Relaxed structures from a DFT study of CH3C(CH2)2NH2 adsorbed on Mo/N-terminated β-Mo2N(001)

They can include metastable forms and reference structures, such as a clean host or a free molecule. Learned potentials proposed many of the starting structures, and made any amorphous part.

A slab (C4H9Mo72N37), relaxed in rev-vdW-DF2 with the first 72 atoms held:
122
Lattice="12.0037 0 0 -3.0009 9.0027 0 0 0 27.5" pbc="T T F"
Mo 1.511 1.5 6
Mo 7.512 1.5 6
Mo -1.49 4.501 6
Mo 4.511 4.501 6
Mo 1.51 7.502 6
Mo 7.512 7.502 6
N 0.01 0 6.094
N 6.012 0 6.094
N 3.011 3.001 6.094
N 9.013 3.001 6.094
N 0.01 6.002 6.094
N 6.012 6.002 6.094
Mo 4.511 1.5 6.189
Mo 10.513 1.5 6.189
Mo 1.511 4.501 6.189
Mo 7.512 4.501 6.189
Mo -1.49 7.502 6.189
Mo 4.511 7.502 6.189
Mo 3.011 0 7.997
Mo 9.013 0 7.997
Mo 0.01 3.001 7.997
Mo 6.012 3.001 7.997
Mo 3.011 6.002 7.997
Mo 9.013 6.002 7.997
N 1.511 1.5 8.091
N 7.512 1.5 8.091
N -1.49 4.501 8.091
N 4.511 4.501 8.091
N 1.51 7.502 8.091
N 7.512 7.502 8.091
Mo 0.01 0 8.185
Mo 6.012 0 8.185
Mo 3.011 3.001 8.185
Mo 9.013 3.001 8.185
Mo 0.01 6.002 8.185
Mo 6.012 6.002 8.185
Mo 4.511 1.5 9.993
Mo 10.513 1.5 9.993
Mo 1.511 4.501 9.993
Mo 7.512 4.501 9.993
Mo -1.49 7.502 9.993
Mo 4.511 7.502 9.993
N 3.011 0 10.088
N 9.013 0 10.088
N 0.01 3.001 10.088
N 6.012 3.001 10.088
N 3.011 6.002 10.088
N 9.013 6.002 10.088
Mo 1.511 1.5 10.182
Mo 7.512 1.5 10.182
Mo -1.49 4.501 10.182
Mo 4.511 4.501 10.182
Mo 1.51 7.502 10.182
Mo 7.512 7.502 10.182
Mo 0.01 0 11.99
Mo 6.012 0 11.99
Mo 3.011 3.001 11.99
Mo 9.013 3.001 11.99
Mo 0.01 6.002 11.99
Mo 6.012 6.002 11.99
N 4.511 1.5 12.084
N 10.513 1.5 12.084
N 1.511 4.501 12.084
N 7.512 4.501 12.084
N -1.49 7.502 12.084
N 4.511 7.502 12.084
Mo 3.011 0 12.178
Mo 9.013 0 12.178
Mo 0.01 3.001 12.178
Mo 6.012 3.001 12.178
Mo 3.011 6.002 12.178
Mo 9.013 6.002 12.178
N 9.015 3.009 14.048
N -2.988 8.994 14.012
N 6.018 0.002 14.057
Mo 1.504 1.486 14.127
Mo 7.521 1.507 14.144
N 3.013 3.001 14.053
Mo 10.49 4.503 14.141
N 0.02 6 14.059
N 6.006 6.009 14.065
Mo 4.497 4.517 14.163
Mo 1.512 7.495 14.158
Mo 4.475 7.472 14.25
Mo 7.507 7.527 14.167
Mo 4.518 1.499 14.258
Mo 10.526 1.482 14.265
Mo 1.531 4.511 14.261
Mo 7.522 4.506 14.266
Mo -1.509 7.494 14.274
Mo 3.032 0.011 15.971
Mo -0.005 2.976 16.026
Mo 3.058 2.986 16.045
Mo 5.999 3.033 15.978
Mo 3.013 6.017 15.983
Mo 9.013 5.978 15.999
Mo 9.081 0.12 16.056
Mo 9.046 2.888 16.097
Mo -0.006 6.018 16.05
Mo 6.011 5.979 16.058
Mo -2.982 8.967 16.1
Mo 2.968 8.968 16.054
N 1.541 1.483 16.245
N 7.401 1.503 16.248
N 10.491 4.507 16.267
N 1.488 7.474 16.35
N 7.498 7.481 16.299
N 4.487 4.521 16.35
C 9.596 1.427 17.927
H 9.068 2.404 18.182
C -0.236 2.711 18.216
N 11.748 0.252 18.28
H 8.895 0.722 18.437
C 10.954 1.483 18.648
H -0.74 3.607 18.613
H 0.659 0.306 18.747
H 0.762 2.669 18.692
H 8.277 8.419 18.654
C 10.745 1.467 20.174
H 10.2 0.563 20.496
H 10.159 2.344 20.483
H -0.293 1.503 20.705

A slab (C4H9Mo72N37), relaxed in rev-vdW-DF2 with the first 72 atoms held:
122
Lattice="12.0037 0 0 -3.0009 9.0027 0 0 0 27.5" pbc="T T F"
Mo 1.511 1.5 6
Mo 7.512 1.5 6
Mo -1.49 4.501 6
Mo 4.511 4.501 6
Mo 1.51 7.502 6
Mo 7.512 7.502 6
N 0.01 0 6.094
N 6.012 0 6.094
N 3.011 3.001 6.094
N 9.013 3.001 6.094
N 0.01 6.002 6.094
N 6.012 6.002 6.094
Mo 4.511 1.5 6.189
Mo 10.513 1.5 6.189
Mo 1.511 4.501 6.189
Mo 7.512 4.501 6.189
Mo -1.49 7.502 6.189
Mo 4.511 7.502 6.189
Mo 3.011 0 7.997
Mo 9.013 0 7.997
Mo 0.01 3.001 7.997
Mo 6.012 3.001 7.997
Mo 3.011 6.002 7.997
Mo 9.013 6.002 7.997
N 1.511 1.5 8.091
N 7.512 1.5 8.091
N -1.49 4.501 8.091
N 4.511 4.501 8.091
N 1.51 7.502 8.091
N 7.512 7.502 8.091
Mo 0.01 0 8.185
Mo 6.012 0 8.185
Mo 3.011 3.001 8.185
Mo 9.013 3.001 8.185
Mo 0.01 6.002 8.185
Mo 6.012 6.002 8.185
Mo 4.511 1.5 9.993
Mo 10.513 1.5 9.993
Mo 1.511 4.501 9.993
Mo 7.512 4.501 9.993
Mo -1.49 7.502 9.993
Mo 4.511 7.502 9.993
N 3.011 0 10.088
N 9.013 0 10.088
N 0.01 3.001 10.088
N 6.012 3.001 10.088
N 3.011 6.002 10.088
N 9.013 6.002 10.088
Mo 1.511 1.5 10.182
Mo 7.512 1.5 10.182
Mo -1.49 4.501 10.182
Mo 4.511 4.501 10.182
Mo 1.51 7.502 10.182
Mo 7.512 7.502 10.182
Mo 0.01 0 11.99
Mo 6.012 0 11.99
Mo 3.011 3.001 11.99
Mo 9.013 3.001 11.99
Mo 0.01 6.002 11.99
Mo 6.012 6.002 11.99
N 4.511 1.5 12.084
N 10.513 1.5 12.084
N 1.511 4.501 12.084
N 7.512 4.501 12.084
N -1.49 7.502 12.084
N 4.511 7.502 12.084
Mo 3.011 0 12.178
Mo 9.013 0 12.178
Mo 0.01 3.001 12.178
Mo 6.012 3.001 12.178
Mo 3.011 6.002 12.178
Mo 9.013 6.002 12.178
N 3.002 3.016 14.001
N 0.012 0.003 14.056
Mo 1.52 1.524 14.14
Mo 7.501 1.487 14.145
N 9.012 2.999 14.058
N 0.005 6.009 14.062
N 6.023 5.991 14.062
N 3.007 8.998 14.059
Mo -1.492 4.51 14.161
Mo 4.508 4.476 14.16
Mo 1.538 7.504 14.167
Mo 7.53 7.485 14.162
Mo 4.489 1.527 14.268
Mo 10.509 1.501 14.255
Mo 1.53 4.505 14.277
Mo 7.531 4.511 14.261
Mo -1.509 7.491 14.263
Mo 4.498 7.492 14.256
Mo 3.013 0.011 15.99
Mo 11.967 0 16.048
Mo 5.973 2.929 16.023
Mo -0.011 2.982 15.97
Mo 3.021 6.028 15.993
Mo 9.018 5.992 15.978
Mo 6.024 8.98 15.97
Mo 5.962 0.131 16.119
Mo 3.022 3.016 16.145
Mo 9.062 3.031 16.055
Mo 0.017 5.977 16.052
Mo 6.009 6.035 16.054
N 7.616 1.502 16.249
N 1.482 1.51 16.255
N 4.527 4.525 16.287
N 1.528 7.493 16.299
N 7.529 7.483 16.348
N -1.47 4.522 16.353
C 5.43 1.386 17.939
H 5.897 2.413 18.107
N 3.245 0.235 18.194
C 3.287 2.688 18.311
H 6.171 0.768 18.501
H 0.675 8.368 18.532
H 2.316 0.294 18.629
C 4.069 1.415 18.656
H 3.825 3.549 18.743
H 2.298 2.65 18.807
C 4.269 1.279 20.178
H 4.791 0.342 20.435
H 4.873 2.118 20.551
H 3.301 1.299 20.705

A slab (C4H9Mo72N37), relaxed in rev-vdW-DF2 with the first 72 atoms held:
122
Lattice="12.0037 0 0 -3.0009 9.0027 0 0 0 27.5" pbc="T T F"
Mo 1.511 1.5 6
Mo 7.512 1.5 6
Mo -1.49 4.501 6
Mo 4.511 4.501 6
Mo 1.51 7.502 6
Mo 7.512 7.502 6
N 0.01 0 6.094
N 6.012 0 6.094
N 3.011 3.001 6.094
N 9.013 3.001 6.094
N 0.01 6.002 6.094
N 6.012 6.002 6.094
Mo 4.511 1.5 6.189
Mo 10.513 1.5 6.189
Mo 1.511 4.501 6.189
Mo 7.512 4.501 6.189
Mo -1.49 7.502 6.189
Mo 4.511 7.502 6.189
Mo 3.011 0 7.997
Mo 9.013 0 7.997
Mo 0.01 3.001 7.997
Mo 6.012 3.001 7.997
Mo 3.011 6.002 7.997
Mo 9.013 6.002 7.997
N 1.511 1.5 8.091
N 7.512 1.5 8.091
N -1.49 4.501 8.091
N 4.511 4.501 8.091
N 1.51 7.502 8.091
N 7.512 7.502 8.091
Mo 0.01 0 8.185
Mo 6.012 0 8.185
Mo 3.011 3.001 8.185
Mo 9.013 3.001 8.185
Mo 0.01 6.002 8.185
Mo 6.012 6.002 8.185
Mo 4.511 1.5 9.993
Mo 10.513 1.5 9.993
Mo 1.511 4.501 9.993
Mo 7.512 4.501 9.993
Mo -1.49 7.502 9.993
Mo 4.511 7.502 9.993
N 3.011 0 10.088
N 9.013 0 10.088
N 0.01 3.001 10.088
N 6.012 3.001 10.088
N 3.011 6.002 10.088
N 9.013 6.002 10.088
Mo 1.511 1.5 10.182
Mo 7.512 1.5 10.182
Mo -1.49 4.501 10.182
Mo 4.511 4.501 10.182
Mo 1.51 7.502 10.182
Mo 7.512 7.502 10.182
Mo 0.01 0 11.99
Mo 6.012 0 11.99
Mo 3.011 3.001 11.99
Mo 9.013 3.001 11.99
Mo 0.01 6.002 11.99
Mo 6.012 6.002 11.99
N 4.511 1.5 12.084
N 10.513 1.5 12.084
N 1.511 4.501 12.084
N 7.512 4.501 12.084
N -1.49 7.502 12.084
N 4.511 7.502 12.084
Mo 3.011 0 12.178
Mo 9.013 0 12.178
Mo 0.01 3.001 12.178
Mo 6.012 3.001 12.178
Mo 3.011 6.002 12.178
Mo 9.013 6.002 12.178
N 0.002 6.017 14.001
N 0.005 0.007 14.062
N 3.007 2.997 14.058
N 9.015 3.004 14.056
Mo -1.48 4.526 14.14
Mo 4.501 4.488 14.143
N 6.01 6.001 14.058
N 3.022 8.993 14.062
Mo 1.538 1.503 14.168
Mo 7.53 1.483 14.162
Mo 1.506 7.476 14.16
Mo 7.51 7.511 14.161
Mo 4.499 1.49 14.255
Mo 10.495 1.489 14.263
Mo 1.488 4.528 14.268
Mo 7.508 4.501 14.255
Mo -1.471 7.506 14.276
Mo 4.53 7.512 14.261
Mo 3.022 0.026 15.993
Mo 0.011 3.012 15.989
Mo 6.024 2.979 15.97
Mo 8.965 3.002 16.048
Mo 2.971 5.929 16.024
Mo 8.991 5.984 15.97
Mo 6.017 8.994 15.978
Mo 6.009 0.033 16.054
Mo 2.959 3.129 16.119
Mo 0.02 6.016 16.147
Mo 6.061 6.033 16.055
Mo -2.984 8.978 16.052
N 4.614 4.502 16.247
N 1.527 1.491 16.301
N 7.529 1.481 16.347
N 10.484 4.512 16.255
N 1.526 7.526 16.287
N 7.532 7.524 16.353
C 2.428 4.385 17.936
H 2.897 5.412 18.107
N 0.244 3.233 18.192
C 0.288 5.686 18.314
H 0.672 2.362 18.531
H 3.172 3.767 18.496
H -0.685 3.295 18.628
C 1.069 4.412 18.656
H 0.825 6.547 18.747
H -0.703 5.649 18.807
C 1.272 4.268 20.176
H 1.796 3.329 20.424
H 1.876 5.104 20.555
H 0.306 4.282 20.706
